Relaxed crystal structures

NiAl2O5 (P4/mmm), relaxed in r2SCAN+U:
{"group": "P4/mmm", "cell": {"a": 3.435, "c": 7.263}, "sites": [["Ni", "1a", 0, 0, 0], ["Al", "2h", 0.5, 0.5, 0.2663], ["O", "1d", 0.5, 0.5, 0.5], ["O", "4i", 0, 0.5, 0.1705]]}

NiAl2O5 (P-1), relaxed in r2SCAN+U:
{"group": "P-1", "cell": {"a": 7.238, "b": 7.943, "c": 5.607, "alpha": 89.67, "beta": 101.89, "gamma": 106.7}, "sites": [["Ni", "2i", 0.3115, 0.7035, 0.4508], ["Al", "2i", 0.3084, 0.7028, 0.9511], ["Al", "2i", 0.1096, 0.3921, 0.6447], ["Ni", "2i", 0.101, 0.9044, 0.151], ["Al", "2i", 0.2904, 0.0609, 0.7005], ["Al", "2i", 0.304, 0.3394, 0.194], ["O", "2i", 0.0995, 0.1372, 0.1308], ["O", "2i", 0.1129, 0.6749, 0.1728], ["O", "2i", 0.2713, 0.465, 0.9447], ["O", "2i", 0.2805, 0.9267, 0.9501], ["O", "2i", 0.0951, 0.1588, 0.663], ["O", "2i", 0.1154, 0.6368, 0.6288], ["O", "2i", 0.2853, 0.46, 0.4455], ["O", "2i", 0.2957, 0.9366, 0.4367], ["O", "2i", 0.5114, 0.2586, 0.2514], ["O", "2i", 0.5069, 0.2441, 0.7525]]}

NiAl2O5 (C2/m), relaxed in r2SCAN+U:
{"group": "C2/m", "cell": {"a": 23.709, "b": 2.871, "c": 5.655, "beta": 125.27}, "sites": [["Ni", "4i", 0.8012, 0, 0.0091], ["Al", "4i", 0.4042, 0, -0.0041], ["Al", "4i", 0.0526, 0, 0.3758], ["O", "4i", 0.5014, 0, 0.2635], ["O", "4i", 0.8985, 0, 0.2343], ["O", "4i", 0.2939, 0, 0.2067], ["O", "4i", 0.6917, 0, 0.1829], ["O", "4i", 0.095, 0, 0.2061]]}

NiAl2O5 (Pnnm), relaxed in r2SCAN+U:
{"group": "Pnnm", "cell": {"a": 7.287, "b": 9.041, "c": 5.696}, "sites": [["Ni", "4e", 0, 0, 0.2427], ["Al", "4g", 0.3227, 0.0451, 0.5], ["Al", "4g", 0.1997, 0.2317, 0], ["O", "4g", 0.4233, 0.3869, 0.5], ["O", "4g", 0.3814, 0.3914, 0], ["O", "4g", 0.0461, 0.3762, 0], ["O", "8h", 0.2138, 0.1159, 0.2472]]}

Al2GeO5 (Pnnm), relaxed in r2SCAN+U:
{"group": "Pnnm", "cell": {"a": 7.733, "b": 8.215, "c": 5.686}, "sites": [["Ge", "4e", 0, 0, 0.2474], ["Al", "4g", 0.3655, 0.1154, 0.5], ["Al", "4g", 0.24, 0.2395, 0], ["O", "4g", 0.4229, 0.3653, 0.5], ["O", "4g", 0.4305, 0.3639, 0], ["O", "4g", 0.0943, 0.3946, 0], ["O", "8h", 0.2224, 0.1171, 0.2511]]}

NiAl2O5 (C2/m), relaxed in r2SCAN+U:
{"group": "C2/m", "cell": {"a": 23.688, "b": 2.891, "c": 7.825, "beta": 144.44}, "sites": [["Ni", "4i", 0.5986, 0, 0.0056], ["Al", "4i", 0.192, 0, -0.0153], ["Al", "4i", 0.103, 0, 0.3805], ["O", "4i", 0.6076, 0, 0.2718], ["O", "4i", 0.1854, 0, 0.2071], ["O", "4i", 0.7958, 0, 0.2255], ["O", "4i", 0.3894, 0, 0.1988], ["O", "4i", 0.9896, 0, 0.2084]]}

NiAl2O5 (P21/m), relaxed in r2SCAN+U:
{"group": "P2_1/m", "cell": {"a": 23.762, "b": 2.865, "c": 5.633, "beta": 125.16}, "sites": [["Ni", "2e", 0.3467, 0.25, -0.023], ["Ni", "2e", 0.4487, 0.75, -0.0087], ["Al", "2e", 0.0542, 0.75, -0.0047], ["Al", "2e", 0.2438, 0.75, -0.0092], ["Al", "2e", 0.2014, 0.25, 0.3644], ["Al", "2e", 0.0951, 0.25, -0.3926], ["O", "2e", 0.1502, 0.75, 0.2524], ["O", "2e", 0.1467, 0.75, -0.276], ["O", "2e", 0.2436, 0.25, 0.1949], ["O", "2e", 0.053, 0.25, -0.2188], ["O", "2e", 0.2497, 0.25, -0.2458], ["O", "2e", 0.0454, 0.25, 0.2166], ["O", "2e", 0.34, 0.75, 0.1711], ["O", "2e", 0.4413, 0.25, 0.1883], ["O", "2e", 0.3533, 0.75, -0.223], ["O", "2e", 0.4562, 0.25, -0.2048]]}

NiAl2O5 (P-1), relaxed in r2SCAN+U:
{"group": "P-1", "cell": {"a": 13.683, "b": 4.784, "c": 5.15, "alpha": 117.12, "beta": 106.41, "gamma": 90.09}, "sites": [["Ni", "2i", 0.3463, 0.7527, -0.0049], ["Ni", "2i", 0.4486, 0.2466, -0.0044], ["Al", "2i", 0.0424, 0.2211, -0.0577], ["Al", "2i", 0.2512, 0.2879, 0.0609], ["Al", "2i", 0.2017, 0.9751, 0.45], ["Al", "2i", 0.106, 0.527, 0.5572], ["O", "2i", 0.077, 0.6816, 0.2542], ["O", "2i", 0.1691, 0.2277, 0.2624], ["O", "2i", 0.2785, 0.7146, 0.2448], ["O", "2i", 0.3761, 0.1845, 0.2228], ["O", "2i", 0.4697, 0.6877, 0.2124], ["O", "2i", 0.9824, 0.2219, 0.2468], ["O", "2i", 0.8683, 0.7269, 0.2524], ["O", "2i", 0.7753, 0.1708, 0.238], ["O", "2i", 0.6793, 0.6964, 0.2183], ["O", "2i", 0.5727, 0.1954, 0.2183]]}

NiAl2O5 (P-1), relaxed in r2SCAN+U:
{"group": "P-1", "cell": {"a": 34.462, "b": 4.781, "c": 5.144, "alpha": 117.45, "beta": 107.45, "gamma": 86.03}, "sites": [["Ni", "2i", 0.3167, 0.8344, -0.023], ["Ni", "2i", 0.3573, 0.3058, -0.0249], ["Ni", "2i", 0.3981, 0.79, -0.0185], ["Ni", "2i", 0.4388, 0.2739, -0.0123], ["Ni", "2i", 0.4796, 0.7579, -0.0041], ["Al", "2i", 0.2791, 0.3907, 0.0475], ["Al", "2i", 0.1966, 0.3706, -0.0598], ["Al", "2i", 0.1621, 0.9458, 0.0555], ["Al", "2i", 0.0776, 0.9324, -0.0567], ["Al", "2i", 0.0421, 0.5066, 0.0549], ["Al", "2i", 0.2591, 0.0893, 0.4384], ["Al", "2i", 0.2214, 0.6624, 0.5508], ["Al", "2i", 0.1372, 0.6526, 0.4432], ["Al", "2i", 0.1018, 0.2255, 0.554], ["Al", "2i", 0.0177, 0.2132, 0.4441], ["O", "2i", 0.0068, 0.4687, 0.2501], ["O", "2i", 0.053, 0.9448, 0.249], ["O", "2i", 0.0897, 0.3853, 0.2488], ["O", "2i", 0.1265, 0.9078, 0.2489], ["O", "2i", 0.1725, 0.3837, 0.2463], ["O", "2i", 0.2097, 0.8229, 0.2477], ["O", "2i", 0.2464, 0.3488, 0.252], ["O", "2i", 0.2897, 0.8121, 0.2298], ["O", "2i", 0.3284, 0.2611, 0.205], ["O", "2i", 0.3655, 0.7442, 0.1908], ["O", "2i", 0.4062, 0.2289, 0.1963], ["O", "2i", 0.447, 0.7112, 0.2048], ["O", "2i", 0.4877, 0.1952, 0.2125], ["O", "2i", 0.9701, 0.9465, 0.2505], ["O", "2i", 0.9334, 0.5057, 0.2506], ["O", "2i", 0.8871, 0.0297, 0.2518], ["O", "2i", 0.8506, 0.5075, 0.2525], ["O", "2i", 0.8137, 0.0675, 0.2513], ["O", "2i", 0.7682, 0.598, 0.2608], ["O", "2i", 0.7315, 0.0627, 0.2505], ["O", "2i", 0.6933, 0.61, 0.2353], ["O", "2i", 0.651, 0.1314, 0.2399], ["O", "2i", 0.6101, 0.647, 0.2357], ["O", "2i", 0.5693, 0.1636, 0.2283], ["O", "2i", 0.5284, 0.6795, 0.2207]]}

NiAl2O5 (C2/c), relaxed in r2SCAN+U:
{"group": "C2/c", "cell": {"a": 11.801, "b": 4.83, "c": 5.043, "beta": 97.42}, "sites": [["Ni", "4d", 0.25, 0.25, 0.5], ["Al", "8f", 0.0577, 0.2369, 0.05], ["O", "8f", 0.0892, 0.1024, 0.4087], ["O", "4e", 0, 0.5562, 0.25], ["O", "8f", 0.2166, 0.3407, 0.0805]]}

NiO2 (Pnnm), relaxed in r2SCAN+U:
{"group": "Pnnm", "cell": {"a": 3.773, "b": 4.779, "c": 3.06}, "sites": [["Ni", "2a", 0, 0, 0], ["O", "4g", 0.1565, 0.4081, 0]]}

NiAl2O5 (C2/c), relaxed in r2SCAN+U:
{"group": "C2/c", "cell": {"a": 58.479, "b": 4.773, "c": 5.057, "beta": 88.23}, "sites": [["Ni", "8f", 0.1694, 0.2388, 0.224], ["Ni", "8f", 0.21, 0.2532, 0.6136], ["Ni", "4c", 0.25, 0.25, 0], ["Al", "8f", 0.0123, 0.2498, 0.0272], ["Al", "8f", 0.0475, 0.7503, 0.8814], ["Al", "8f", 0.072, 0.7497, 0.4355], ["Al", "8f", 0.1076, 0.2508, 0.2891], ["Al", "8f", 0.1314, 0.2383, 0.8465], ["O", "4e", 0, 0.5559, 0.25], ["O", "8f", 0.0183, 0.0972, 0.3753], ["O", "8f", 0.0415, 0.5967, 0.5334], ["O", "8f", 0.0597, 0.0556, 0.6586], ["O", "8f", 0.0783, 0.5965, 0.7837], ["O", "8f", 0.1009, 0.0982, 0.9388], ["O", "8f", 0.1206, 0.5557, 0.0632], ["O", "8f", 0.137, 0.0987, 0.1895], ["O", "8f", 0.1633, 0.3497, 0.819], ["O", "8f", 0.1762, 0.1696, 0.6274], ["O", "8f", 0.2036, 0.3385, 0.2108], ["O", "8f", 0.2159, 0.1579, 0.0161], ["O", "8f", 0.244, 0.3411, 0.5977]]}

NiAl2O5 (P21/c), relaxed in r2SCAN+U:
{"group": "P2_1/c", "cell": {"a": 23.445, "b": 4.776, "c": 5.057, "beta": 94.31}, "sites": [["Ni", "4e", 0.0499, 0.0037, 0.3166], ["Ni", "4e", 0.1514, 0.5113, 0.4483], ["Al", "4e", 0.2463, 0.5117, 0.09], ["Al", "4e", 0.3059, 0.0008, 0.045], ["Al", "4e", 0.3948, 0.0004, 0.7096], ["Al", "4e", 0.4559, 0.5003, 0.6681], ["O", "4e", 0.0352, 0.5928, 0.2162], ["O", "4e", 0.0659, 0.0883, 0.9173], ["O", "4e", 0.1344, 0.5803, 0.8481], ["O", "4e", 0.1666, 0.0997, 0.5463], ["O", "4e", 0.2324, 0.6514, 0.4303], ["O", "4e", 0.2733, 0.1943, 0.3123], ["O", "4e", 0.3225, 0.6518, 0.198], ["O", "4e", 0.379, 0.1534, 0.0547], ["O", "4e", 0.4256, 0.6945, 0.9391], ["O", "4e", 0.471, 0.1533, 0.8233]]}
